Relaxed point defects in Ba3Te2O9 (P63/mmc)

Each is one defect in a periodic cell, named by the atoms that it adds and removes. Nearby atoms may have rearranged, and its site needn't be the most stable one. Unless it was free, the lattice is the bulk crystal's, which may come from another functional.

Na in place of one Ba atom (Ba17NaO54Te12, atomic moments summing to 0.8 μB), loosely relaxed in r2SCAN:
84
Lattice="8.8189 5.0916 0 0 10.1832 0 0 0 14.3589" pbc="T T T"
Ba 2.97 1.715 0.84
Ba 0.007 6.79 0.868
Ba 5.882 6.82 0.866
O 1.516 4.299 1.233
O 0.054 1.679 1.273
O 4.398 4.258 1.289
O 7.351 4.32 1.302
O 3.008 6.783 1.261
O 1.419 9.309 1.294
O 7.325 9.349 1.294
O 4.432 9.427 1.325
O 5.926 11.86 1.357
Te 0.007 0.019 2.1
Te 2.953 5.116 2.086
Te 5.91 10.184 2.169
Ba 0.033 3.409 3.488
O 2.912 3.665 3.524
O 1.682 5.867 3.479
Ba 5.848 3.419 3.576
O 4.195 5.83 3.564
O 7.587 5.882 3.57
Ba 2.932 8.502 3.557
O 5.86 8.722 3.562
O 1.263 10.872 3.553
O 4.652 10.941 3.636
O 7.188 10.89 3.609
O 8.755 13.825 3.58
Te 2.888 5.122 4.96
Te 8.78 15.25 4.967
Te 5.794 10.24 5.078
O 4.299 4.271 5.842
O 1.424 4.351 5.78
O 2.878 6.788 5.808
O 0.226 1.744 5.864
O 7.31 4.396 5.864
O 7.918 7.82 5.935
O 1.377 9.397 5.878
O 4.325 9.391 5.884
O 5.847 11.93 5.899
Ba 5.648 6.69 6.348
Ba 0.084 6.735 6.44
Ba 2.867 1.861 6.456
Ba 5.897 3.415 8.149
Na 8.311 8.177 8.211
Ba 2.935 8.552 8.151
O 5.872 8.55 8.438
O 7.319 11.007 8.429
O 3.033 3.467 8.53
O 7.399 5.95 8.503
O 1.582 6.064 8.531
O 1.488 10.952 8.522
O 4.459 11.046 8.495
O 8.786 13.627 8.506
O 4.403 5.937 8.553
Te 0.004 0.02 9.341
Te 5.902 10.191 9.304
Te 2.938 5.117 9.36
O 5.916 11.649 10.744
O 0.026 1.454 10.794
Ba 2.928 1.736 10.758
O 1.696 4.41 10.795
O 4.211 4.385 10.817
O 7.556 4.385 10.784
O 2.981 6.573 10.825
Ba 0.017 6.778 10.759
Ba 5.891 6.802 10.776
O 1.249 9.437 10.791
O 4.624 9.486 10.751
O 7.132 9.457 10.757
Te 2.963 5.116 12.236
Te 0.008 10.185 12.221
Te 5.886 10.201 12.193
O 5.856 8.545 13.039
O 7.334 11.009 13.036
O 4.464 11.063 13.026
O 2.928 3.445 13.06
O 4.411 5.92 13.086
O 1.521 5.958 13.064
O 7.4 5.951 13.057
O 1.462 10.993 13.059
O 8.793 13.618 13.064
Ba 0.013 3.411 13.413
Ba 5.896 3.414 13.442
Ba 2.949 8.498 13.43

Na in place of one Ba atom (Ba41NaO126Te28, charge -1), relaxed in r2SCAN:
196
Lattice="-2.9396 5.0916 14.3589 2.9396 15.2749 0 -11.7586 10.1832 0" pbc="T T T"
Ba -5.882 6.794 0.893
Ba 0.002 6.79 0.897
Ba -8.816 11.875 0.893
Ba -2.935 11.879 0.904
Ba -5.875 16.969 0.901
Ba -0.001 16.972 0.899
Ba -8.812 22.063 0.892
O -4.382 4.262 1.309
O -1.501 4.263 1.311
O -2.941 6.759 1.31
O -10.316 9.349 1.316
O -7.318 9.352 1.327
O -4.436 9.353 1.333
O -1.437 9.351 1.322
O -11.761 11.844 1.317
O -5.877 11.848 1.329
O 0.002 11.844 1.326
O -10.257 14.444 1.314
O -7.375 14.444 1.314
O -4.376 14.441 1.325
O -1.496 14.442 1.322
O 1.498 14.439 1.315
O -8.816 16.938 1.312
O -2.938 16.935 1.322
O -10.316 19.533 1.322
O -7.317 19.533 1.328
O -4.435 19.533 1.328
O -5.876 22.03 1.326
Te -2.942 5.095 2.146
Te -8.819 25.454 2.149
Te -5.879 10.185 2.166
Te 0.003 10.18 2.162
Te -8.816 15.275 2.15
Te -2.935 15.273 2.161
Te -5.876 20.367 2.161
O -2.945 3.643 3.583
O -4.202 5.82 3.585
O -1.688 5.821 3.585
Ba -8.818 8.491 3.605
Ba -2.94 8.487 3.606
O -5.883 8.735 3.608
O 0.001 8.727 3.598
O -10.503 10.903 3.589
O -7.138 10.912 3.602
O -4.624 10.912 3.608
O -1.256 10.904 3.603
Ba -11.758 13.577 3.592
Ba -5.878 13.577 3.607
Ba 0.002 13.573 3.605
O -8.814 13.826 3.59
O -2.934 13.823 3.603
O -10.071 16.003 3.589
O -7.556 16.003 3.587
O -4.191 16.001 3.603
O -1.678 16 3.598
O 1.681 15.993 3.589
Ba -8.819 18.667 3.604
Ba -2.935 18.667 3.602
O -5.876 18.915 3.604
O -10.5 21.086 3.605
O -7.134 21.092 3.603
O -4.619 21.093 3.603
O -8.819 24 3.588
Te -2.944 5.094 5.03
Te 0.002 10.168 5.05
Te -8.813 15.277 5.035
Te -2.927 15.279 5.048
Te -5.876 20.367 5.046
Te -8.821 25.451 5.034
Te -5.89 10.191 5.053
O -1.506 4.263 5.861
O -2.952 6.755 5.866
O -1.444 9.346 5.882
O -7.326 9.352 5.885
O -4.447 9.358 5.885
O -11.762 11.838 5.867
O 0.001 11.833 5.883
O -5.878 11.854 5.885
O -10.251 14.447 5.871
O -4.369 14.447 5.882
O -1.492 14.44 5.881
O -7.367 14.455 5.869
O -8.804 16.94 5.869
O -2.934 16.941 5.881
O -10.313 19.527 5.882
O -7.316 19.535 5.882
O -4.436 19.536 5.881
O -1.446 19.541 5.865
O -5.877 22.029 5.882
O -10.257 24.612 5.868
O -7.385 24.615 5.869
Ba -5.875 6.792 6.313
Ba -2.937 11.878 6.309
Ba -5.874 16.969 6.317
Ba -8.819 22.062 6.314
Ba -8.896 11.928 6.386
Ba -11.752 16.885 6.381
Ba 0.06 17.003 6.368
Na -11.826 13.56 7.532
Ba -2.934 8.475 8.079
Ba -5.883 13.581 8.081
Ba 0.013 13.58 8.082
Ba -8.817 18.658 8.083
Ba -2.923 18.673 8.082
Ba -5.884 23.77 8.082
O -4.379 5.922 8.511
O -1.529 5.978 8.506
O -5.872 8.522 8.505
O -10.28 10.949 8.512
O -7.31 11.014 8.503
O -4.432 11.017 8.506
O -1.439 11.012 8.507
O -8.731 13.619 8.514
O -2.93 13.609 8.507
O -7.361 16.114 8.52
O -4.37 16.104 8.506
O -1.495 16.103 8.504
O -10.206 16.174 8.514
O -11.757 18.705 8.504
O -5.872 18.704 8.504
O -0.049 18.705 8.502
O -10.317 21.196 8.505
O -7.313 21.197 8.505
O -4.435 21.197 8.504
O -8.817 23.787 8.516
O -10.281 26.233 8.506
Te -2.926 5.085 9.334
Te -5.872 10.185 9.341
Te -8.814 15.274 9.342
Te -2.931 15.272 9.343
Te -11.757 20.364 9.342
Te -5.874 20.366 9.341
Te -8.815 25.464 9.338
O -2.951 6.55 10.793
O -7.131 9.459 10.781
O -4.617 9.46 10.784
O -1.256 9.455 10.783
O -5.873 11.637 10.781
Ba -8.843 11.899 10.762
Ba -2.935 11.879 10.783
O -4.187 14.546 10.785
O -1.673 14.545 10.784
O -13.456 14.56 10.799
O -10.047 14.563 10.801
O -7.537 14.561 10.805
O -8.794 16.737 10.805
O -2.931 16.724 10.784
Ba -11.753 16.937 10.762
Ba -5.875 16.968 10.783
Ba 0.035 16.987 10.76
O -10.498 19.638 10.783
O -7.13 19.639 10.784
O -4.616 19.64 10.784
O -1.266 19.646 10.79
O -11.757 21.815 10.784
O -5.874 21.817 10.784
Ba -8.817 22.067 10.781
Ba -2.93 22.062 10.778
O -10.073 24.714 10.796
O -7.559 24.711 10.799
O -8.814 26.884 10.801
Te -2.948 5.097 12.223
Te -5.88 10.187 12.222
Te -8.8 15.283 12.231
Te -2.928 15.274 12.225
Te -11.756 20.359 12.224
Te -5.874 20.365 12.226
Te -8.816 25.442 12.227
O -5.879 8.524 13.059
O -7.32 11.018 13.057
O -4.439 11.019 13.059
O -8.808 13.619 13.073
O -2.93 13.611 13.061
O -13.265 16.108 13.068
O -10.246 16.108 13.072
O -7.365 16.112 13.085
O -4.368 16.105 13.062
O -1.49 16.105 13.062
O -11.756 18.697 13.06
O -5.872 18.703 13.063
O -0.004 18.708 13.066
O -13.197 21.192 13.059
O -10.316 21.192 13.061
O -7.315 21.195 13.062
O -4.436 21.198 13.062
O -1.448 21.201 13.07
O -8.817 23.783 13.078
O -10.253 26.279 13.07
O -7.379 26.278 13.071
Ba -2.938 8.479 13.471
Ba -11.755 13.577 13.465
Ba -5.881 13.582 13.476
Ba -8.817 18.662 13.478
Ba -2.93 18.668 13.477
Ba -11.75 23.761 13.476
Ba -5.881 23.766 13.474

V in place of one Te atom (Ba18O54Te11V, charge -1), loosely relaxed in r2SCAN:
84
Lattice="8.8189 5.0916 0 0 10.1832 0 0 0 14.3589" pbc="T T T"
Ba 5.957 6.742 0.984
Ba 0 6.879 0.982
Ba 2.86 11.834 0.981
O 0 1.574 1.326
O 1.517 4.22 1.299
O 4.401 4.287 1.299
O 2.9 6.755 1.298
O 7.305 9.318 1.299
O 1.363 9.395 1.326
O 4.416 9.386 1.298
O 5.922 11.849 1.299
O 7.454 14.486 1.325
V 8.818 5.091 2.026
Te 2.94 5.089 2.131
Te 5.879 10.182 2.131
Ba 0 3.3 3.588
Ba 5.959 3.44 3.588
O 2.957 3.64 3.569
O 1.676 5.799 3.568
O 4.187 5.831 3.566
O 7.535 5.832 3.621
Ba 2.862 8.531 3.587
O 0.001 8.696 3.623
O 5.862 8.732 3.567
O 1.289 10.926 3.625
O 4.634 10.923 3.568
O 7.144 10.892 3.568
Te 0.002 10.182 4.919
Te 2.941 5.09 5.012
Te 5.879 10.182 5.012
O 1.512 4.243 5.847
O 4.391 4.276 5.845
O 2.921 6.752 5.846
O 7.31 9.334 5.844
O 4.431 9.368 5.846
O 5.9 11.844 5.847
O 7.4 4.272 5.879
O 8.818 6.729 5.88
O 1.421 9.361 5.878
Ba 5.952 6.745 6.224
Ba 0.001 6.872 6.221
Ba 2.867 11.836 6.219
Ba 0.001 3.399 8.005
Ba 2.945 8.482 8.005
Ba 5.874 13.573 8.005
O 2.935 3.427 8.483
O 1.501 5.927 8.486
O 4.383 5.917 8.483
O 7.375 5.924 8.533
O 0 8.516 8.531
O 5.885 8.518 8.483
O 1.443 11.015 8.53
O 4.436 11.009 8.485
O 7.318 11.017 8.483
Te 2.94 5.09 9.317
Te 5.88 10.181 9.316
Te 0.001 10.182 9.356
O 0.001 1.448 10.812
O 1.683 4.367 10.768
O 4.195 4.362 10.768
O 2.944 6.54 10.769
Ba 0 6.791 10.772
Ba 5.883 6.785 10.773
O 1.256 9.457 10.811
O 4.625 9.453 10.768
O 7.137 9.458 10.768
O 5.878 11.632 10.767
Ba 2.936 11.877 10.772
O 7.564 14.548 10.812
Te 2.94 5.09 12.212
Te 5.879 10.181 12.211
Te 0 10.181 12.253
O 2.942 3.427 13.048
O 1.498 5.92 13.046
O 4.379 5.922 13.05
O 5.877 8.519 13.049
O 4.439 11.016 13.046
O 7.321 11.011 13.049
O 7.377 5.923 13.086
O 0 8.516 13.088
O 1.442 11.013 13.088
Ba -0.001 3.437 13.484
Ba 2.977 8.463 13.485
Ba 5.841 13.554 13.483

V in place of one Te atom (Ba18O54Te11V, charge +1), loosely relaxed in r2SCAN:
84
Lattice="8.8189 5.0916 0 0 10.1832 0 0 0 14.3589" pbc="T T T"
Ba 3.084 1.784 0.818
Ba 0.036 6.706 0.864
Ba 5.876 6.849 0.909
O 1.57 4.231 1.275
O 4.466 4.332 1.312
O 8.778 6.715 1.325
O 2.946 6.779 1.297
O 4.503 9.35 1.27
O 7.371 9.385 1.327
O 1.607 9.664 1.281
O 5.918 11.875 1.298
O 7.817 14.177 1.78
Te 2.973 5.109 2.131
Te 5.906 10.21 2.139
V 0.319 10.356 2.101
O 8.55 13.656 2.967
O 1.68 5.832 3.55
Ba 5.829 3.408 3.644
O 2.942 3.658 3.57
O 4.192 5.839 3.598
Ba 2.954 8.5 3.558
Ba 8.809 8.503 3.604
O 5.865 8.74 3.571
O 4.62 10.921 3.555
O 7.132 10.91 3.619
O 7.571 5.851 3.683
O 1.258 10.82 3.654
Te 2.906 5.113 5.02
Te 8.712 5.198 5.045
Te 5.847 10.179 5.027
O 1.208 9.112 5.632
O 1.453 4.292 5.842
O 4.37 9.373 5.834
O 4.321 4.255 5.875
O 7.31 4.275 5.852
O 2.928 6.772 5.858
O 7.259 9.313 5.876
O 5.842 11.836 5.875
O 0.096 1.681 5.97
Ba 2.95 1.753 6.32
Ba 5.806 6.809 6.302
Ba 8.765 11.84 6.329
Ba 2.905 8.478 8.048
Ba 5.868 3.401 8.086
Ba 8.787 8.489 8.107
O 2.914 3.423 8.485
O 1.478 5.914 8.49
O 4.359 5.924 8.47
O 7.359 5.898 8.532
O 5.831 8.518 8.484
O 1.428 10.957 8.51
O 4.409 11.014 8.495
O 7.294 11.005 8.481
O 8.788 13.602 8.532
Te 2.928 5.089 9.312
Te 5.852 10.181 9.316
Te 8.801 15.259 9.375
O 4.206 4.373 10.747
O 7.128 9.451 10.745
Ba 2.926 1.691 10.76
O 1.69 4.359 10.77
O 2.934 6.544 10.751
O 8.789 6.535 10.81
Ba 0.003 6.778 10.771
Ba 5.868 6.794 10.766
O 1.241 9.45 10.827
O 4.616 9.455 10.78
O 5.874 11.634 10.765
O 7.55 14.531 10.852
Te 2.954 5.103 12.195
Te 5.891 10.173 12.198
Te 0.002 0.001 12.27
O 2.994 3.438 13.026
O 1.51 5.913 13.036
O 4.39 5.942 13.027
O 5.91 8.517 13.045
O 4.458 11.017 13.036
O 7.33 11.014 13.023
O 1.431 0.882 13.071
O 7.376 5.871 13.157
O 0.026 8.543 13.152
Ba 5.87 13.558 13.294
Ba 0.03 3.412 13.425
Ba 2.974 8.497 13.423

V in place of one Te atom (Ba18O54Te11V, atomic moments summing to 0.9 μB), loosely relaxed in r2SCAN:
84
Lattice="8.8189 5.0916 0 0 10.1832 0 0 0 14.3589" pbc="T T T"
Ba 2.889 1.668 0.92
Ba 5.928 6.759 0.922
Ba 8.817 11.937 0.92
O 1.513 4.223 1.302
O 4.399 4.284 1.301
O 7.449 4.302 1.342
O 8.817 6.671 1.342
O 2.903 6.756 1.3
O 7.306 9.321 1.301
O 1.363 9.394 1.343
O 4.418 9.383 1.301
O 5.916 11.852 1.302
V 8.814 5.093 2.011
Te 2.938 5.089 2.132
Te 5.88 10.184 2.132
Ba 5.892 3.405 3.583
O 2.957 3.637 3.574
O 1.674 5.799 3.572
O 4.188 5.83 3.571
O 7.562 5.816 3.625
Ba 2.929 8.49 3.583
Ba 8.814 8.468 3.583
O 0.006 8.727 3.626
O 5.863 8.732 3.571
O 1.264 10.905 3.627
O 4.633 10.923 3.573
O 7.147 10.894 3.573
Te 2.94 5.089 5.016
Te 0 10.182 4.96
Te 5.881 10.183 5.016
O 4.39 4.275 5.849
O 7.311 9.333 5.849
O 0.002 1.651 5.859
O 1.508 4.244 5.852
O 2.922 6.752 5.851
O 1.431 9.355 5.858
O 4.432 9.366 5.851
O 5.897 11.846 5.851
O 7.39 14.445 5.858
Ba 0.003 6.812 6.278
Ba 5.902 6.775 6.278
Ba 2.92 11.865 6.277
Ba 0.002 3.399 8.048
Ba 2.946 8.482 8.048
Ba 5.874 13.572 8.048
O 2.942 3.428 8.485
O 1.5 5.921 8.487
O 4.38 5.922 8.485
O 7.379 5.921 8.512
O 0.001 8.52 8.512
O 5.879 8.518 8.485
O 1.44 11.012 8.511
O 4.44 11.013 8.487
O 7.321 11.01 8.484
Te 2.941 5.09 9.32
Te 0 10.182 9.348
Te 5.88 10.18 9.32
O 0.001 1.449 10.799
O 1.684 4.364 10.767
O 4.197 4.365 10.768
O 2.941 6.541 10.767
Ba 0 6.792 10.771
Ba 5.884 6.785 10.771
O 1.256 9.457 10.8
O 4.623 9.455 10.767
O 7.136 9.455 10.768
O 5.881 11.632 10.767
Ba 2.936 11.876 10.771
O 7.563 14.548 10.799
Te 0 -0.001 12.241
Te 2.94 5.09 12.21
Te 5.879 10.181 12.21
O 2.946 3.428 13.048
O 1.496 5.917 13.046
O 4.376 5.926 13.049
O 5.873 8.519 13.049
O 4.442 11.019 13.046
O 7.322 11.007 13.049
O 7.38 5.922 13.082
O 0 8.522 13.085
O 1.438 11.012 13.085
Ba 0 3.432 13.454
Ba 2.972 8.466 13.455
Ba 5.846 13.557 13.454

Nb in place of one Te atom (Ba18NbO54Te11, charge -1), loosely relaxed in r2SCAN:
84
Lattice="8.8189 5.0916 0 0 10.1832 0 0 0 14.3589" pbc="T T T"
Ba 2.928 1.69 0.916
Ba 0 6.799 0.917
Ba 5.889 6.781 0.92
O 0.004 1.72 1.273
O 7.327 4.231 1.272
O 1.504 4.257 1.3
O 4.377 4.26 1.302
O 2.939 6.748 1.3
O 1.491 9.319 1.273
O 4.441 9.357 1.3
O 7.316 9.35 1.302
O 5.885 11.842 1.3
Nb 0.001 10.182 2.027
Te 2.939 5.089 2.141
Te 5.881 10.183 2.141
Ba 0.001 3.325 3.596
O 2.944 3.64 3.579
O 1.681 5.81 3.578
O 4.193 5.82 3.577
Ba 2.881 8.518 3.596
O 5.873 8.732 3.577
O 4.627 10.912 3.578
O 7.138 10.903 3.579
Ba 5.939 13.61 3.596
O 7.521 5.839 3.7
O 0.001 8.682 3.701
O 1.3 10.932 3.702
Te 2.939 5.091 5.022
Te 0.001 10.182 5.002
Te 5.88 10.183 5.022
O 1.505 4.252 5.856
O 4.384 4.267 5.853
O 8.817 6.738 5.931
O 2.931 6.753 5.855
O 7.316 9.344 5.853
O 1.428 9.358 5.929
O 4.437 9.358 5.855
O 5.887 11.844 5.855
O 7.393 14.449 5.93
Ba 5.94 6.753 6.22
Ba 0.001 6.856 6.219
Ba 2.879 11.844 6.217
Ba 0.001 3.401 8.019
Ba 2.947 8.481 8.019
Ba 5.872 13.572 8.019
O 1.445 0.834 8.521
O 2.934 3.426 8.482
O 1.501 5.928 8.484
O 4.384 5.916 8.481
O 7.371 5.925 8.525
O 0 8.512 8.522
O 5.886 8.518 8.481
O 4.434 11.008 8.484
O 7.317 11.019 8.481
Te 2.94 5.09 9.313
Te 0 10.182 9.339
Te 5.88 10.181 9.312
O 0.001 1.449 10.794
O 1.682 4.367 10.763
O 4.195 4.362 10.763
O 2.944 6.541 10.763
Ba 0 6.788 10.761
Ba 5.881 6.786 10.761
O 1.256 9.457 10.793
O 4.625 9.453 10.763
O 7.138 9.458 10.762
O 5.878 11.632 10.762
Ba 2.938 11.878 10.76
O 7.563 14.548 10.794
Te 2.94 5.09 12.202
Te 0 10.182 12.23
Te 5.88 10.182 12.201
O 2.937 3.428 13.041
O 1.501 5.924 13.04
O 4.381 5.917 13.043
O 5.882 8.52 13.042
O 4.438 11.011 13.039
O 7.318 11.014 13.042
O 7.378 5.923 13.065
O 0 8.518 13.066
O 1.442 11.012 13.066
Ba 2.953 8.477 13.478
Ba 8.818 8.499 13.478
Ba 5.867 13.569 13.477

Nb in place of one Te atom (Ba18NbO54Te11, charge +1), loosely relaxed in r2SCAN:
84
Lattice="8.8189 5.0916 0 0 10.1832 0 0 0 14.3589" pbc="T T T"
Ba 3.122 1.804 0.795
Ba 0.05 6.655 0.836
Ba 5.846 6.892 0.863
O 1.735 9.645 1.234
O 1.589 4.235 1.274
O 4.483 4.343 1.318
O 2.956 6.778 1.302
O 8.7 6.887 1.26
O 4.532 9.325 1.276
O 7.384 9.43 1.34
O 5.876 11.87 1.31
O 7.696 14.046 1.701
Nb 0.263 0.18 2.058
Te 2.986 5.111 2.137
Te 5.905 10.213 2.156
O 8.471 13.536 2.895
O 2.946 3.658 3.576
O 1.686 5.832 3.556
O 4.199 5.839 3.611
Ba 2.972 8.49 3.565
Ba 8.805 8.546 3.611
O 5.875 8.736 3.588
O 4.61 10.907 3.571
O 7.121 10.914 3.646
Ba 5.819 3.393 3.663
O 7.584 5.803 3.726
O 1.282 10.81 3.749
Te 2.91 5.114 5.027
Te 5.842 10.175 5.044
Te 8.729 5.199 5.129
O 1.211 9.09 5.687
O 1.454 4.294 5.846
O 4.368 9.362 5.848
O 4.32 4.251 5.886
O 7.312 4.268 5.889
O 2.931 6.771 5.867
O 7.257 9.313 5.893
O 5.83 11.832 5.894
O 0.073 1.706 6.008
Ba 2.959 1.762 6.317
Ba 5.796 6.813 6.308
Ba 8.761 11.824 6.334
Ba 5.867 3.399 8.106
Ba 2.902 8.478 8.054
Ba 8.785 8.493 8.138
O 2.911 3.422 8.483
O 1.474 5.912 8.488
O 4.359 5.926 8.463
O 7.356 5.894 8.523
O 5.833 8.517 8.485
O 1.425 10.957 8.494
O 4.404 11.012 8.493
O 7.293 11.009 8.479
O 8.788 13.598 8.53
Te 2.929 5.091 9.305
Te 5.852 10.183 9.31
Te 8.8 15.259 9.363
O 4.212 4.378 10.734
O 2.937 6.546 10.739
O 7.133 9.46 10.738
Ba 2.93 1.694 10.754
O 1.695 4.359 10.767
O 8.783 6.539 10.791
Ba 0.007 6.782 10.767
Ba 5.868 6.796 10.759
O 1.246 9.46 10.814
O 4.621 9.456 10.777
O 5.871 11.638 10.755
O 7.555 14.528 10.842
Te 2.963 5.107 12.184
Te 5.894 10.181 12.191
Te 0.004 0.005 12.254
O 3.014 3.444 13.016
O 1.519 5.916 13.024
O 4.396 5.951 13.014
O 5.93 8.524 13.034
O 4.457 11.015 13.029
O 7.325 11.035 13.013
O 1.422 0.904 13.052
O 7.372 5.855 13.146
O 0.046 8.552 13.144
Ba 5.892 13.566 13.323
Ba 0.034 3.409 13.414
Ba 2.962 8.509 13.421

Nb in place of one Te atom (Ba18NbO54Te11, atomic moments summing to 0.9 μB), loosely relaxed in r2SCAN:
84
Lattice="8.8189 5.0916 0 0 10.1832 0 0 0 14.3589" pbc="T T T"
Ba 2.953 1.706 0.867
Ba 0 6.773 0.863
Ba 5.865 6.797 0.869
O 0.006 1.732 1.286
O 7.319 4.232 1.275
O 1.5 4.261 1.301
O 4.376 4.258 1.301
O 2.939 6.751 1.299
O 1.496 9.32 1.282
O 4.441 9.357 1.3
O 7.317 9.354 1.301
O 5.882 11.846 1.299
Nb 8.815 5.091 1.995
Te 2.939 5.09 2.137
Te 5.88 10.186 2.137
Ba 5.881 3.401 3.583
O 2.946 3.64 3.582
O 1.683 5.812 3.58
O 4.194 5.821 3.577
Ba 2.938 8.486 3.584
Ba 8.813 8.487 3.583
O 5.874 8.735 3.58
O 4.627 10.915 3.579
O 7.14 10.906 3.58
O 7.545 5.833 3.701
O 0.01 8.713 3.696
O 1.285 10.923 3.707
Te 0 0.002 5.025
Te 2.94 5.092 5.023
Te 5.88 10.186 5.023
O 0.001 1.659 5.908
O 1.502 4.257 5.858
O 4.387 4.27 5.855
O 2.933 6.756 5.856
O 7.316 9.348 5.857
O 1.436 9.357 5.905
O 4.435 9.361 5.857
O 5.884 11.849 5.856
O 7.385 14.443 5.902
Ba 0.003 6.802 6.271
Ba 5.891 6.785 6.27
Ba 2.931 11.874 6.269
Ba 0.002 3.404 8.062
Ba 5.871 3.389 8.06
Ba 2.949 8.483 8.062
O 2.941 3.43 8.478
O 1.501 5.926 8.48
O 4.382 5.922 8.479
O 7.377 5.924 8.498
O 0.001 8.518 8.497
O 5.882 8.52 8.478
O 1.444 11.016 8.498
O 4.439 11.014 8.48
O 7.32 11.015 8.477
Te 0.001 0 9.325
Te 2.941 5.092 9.313
Te 5.88 10.183 9.312
O 0.002 1.45 10.776
Ba 2.94 1.697 10.758
O 1.683 4.367 10.757
O 4.197 4.365 10.758
O 7.563 4.366 10.775
O 2.943 6.543 10.758
Ba 0.001 6.789 10.758
Ba 5.88 6.789 10.758
O 1.256 9.458 10.775
O 4.624 9.456 10.758
O 7.137 9.458 10.757
O 5.88 11.634 10.757
Te 0.001 0 12.212
Te 2.94 5.092 12.197
Te 5.88 10.183 12.198
O 2.937 3.43 13.036
O 1.501 5.925 13.034
O 4.381 5.92 13.037
O 5.881 8.521 13.036
O 4.439 11.013 13.034
O 7.319 11.015 13.036
O 7.383 5.922 13.057
O 0 8.524 13.057
O 1.438 11.01 13.059
Ba 5.865 3.386 13.445
Ba 2.953 8.48 13.447
Ba 8.818 8.5 13.449

Ru in place of one Te atom (Ba18O54RuTe11, charge -4, atomic moments summing to 1.9 μB), loosely relaxed in r2SCAN:
84
Lattice="8.8189 5.0916 0 0 10.1832 0 0 0 14.3589" pbc="T T T"
Ba 6.047 6.669 0.993
Ba 2.736 11.743 1.031
Ba 8.781 12.085 1.005
O 7.347 14.424 1.198
O 1.507 4.217 1.345
O 4.378 4.268 1.335
O 2.902 6.739 1.331
O 8.743 6.792 1.276
O 1.436 9.273 1.282
O 7.304 9.327 1.342
O 5.871 11.853 1.345
O 4.391 9.366 1.359
Te 5.865 10.179 2.145
Te 2.932 5.082 2.163
Ru 0.017 10.19 2.179
O 2.952 3.638 3.61
O 1.677 5.803 3.605
O 4.192 5.825 3.596
Ba 8.809 8.405 3.581
Ba 2.874 8.521 3.587
O 5.866 8.731 3.577
O 4.627 10.92 3.583
O 7.14 10.902 3.564
Ba 5.979 13.63 3.553
O 1.333 0.774 3.66
O 7.529 5.843 3.669
O 0.014 8.684 3.672
Te 2.948 5.092 5.046
Te 0.022 10.193 4.992
Te 5.883 10.19 5.021
O 7.341 9.336 5.791
O 4.419 9.36 5.803
O 5.905 11.878 5.792
O 0.008 1.658 5.912
O 1.515 4.26 5.883
O 4.397 4.275 5.872
O 2.942 6.756 5.872
O 1.454 9.376 5.911
O 7.419 14.454 5.912
Ba 2.901 1.679 6.279
Ba 5.942 6.754 6.286
Ba 0.012 6.857 6.286
Ba 3.041 8.539 8.108
Ba 8.743 8.544 8.111
Ba 5.883 13.474 8.113
O 5.878 8.543 8.246
O 4.46 11.011 8.263
O 7.303 11.018 8.251
O 2.956 3.435 8.505
O 1.503 5.923 8.512
O 4.381 5.934 8.515
O 7.393 5.948 8.516
O 1.462 11.007 8.514
O 8.813 13.61 8.515
Te 5.888 10.183 9.239
Te 2.944 5.094 9.345
Te 0.01 10.187 9.337
O 7.303 9.366 10.331
O 4.483 9.366 10.354
O 5.886 11.803 10.361
Ba 5.89 6.922 10.743
Ba 3.055 11.806 10.748
Ba 8.701 11.817 10.745
O 0.027 1.45 10.774
O 1.688 4.359 10.777
O 4.197 4.367 10.785
O 7.563 4.381 10.764
O 2.936 6.537 10.792
O 1.257 9.452 10.774
Te 2.934 5.081 12.226
Te 0 10.181 12.215
Te 5.873 10.174 12.452
O 7.373 5.946 13.006
O 8.814 13.594 13.01
O 2.925 3.419 13.06
O 1.494 5.909 13.063
O 4.371 5.908 13.069
O 1.441 11.001 13.055
O 4.352 11.016 13.249
O 5.863 8.439 13.272
O 7.359 11.067 13.275
Ba 2.949 8.443 13.549
Ba 5.856 3.386 13.552
Ba 8.817 8.507 13.558
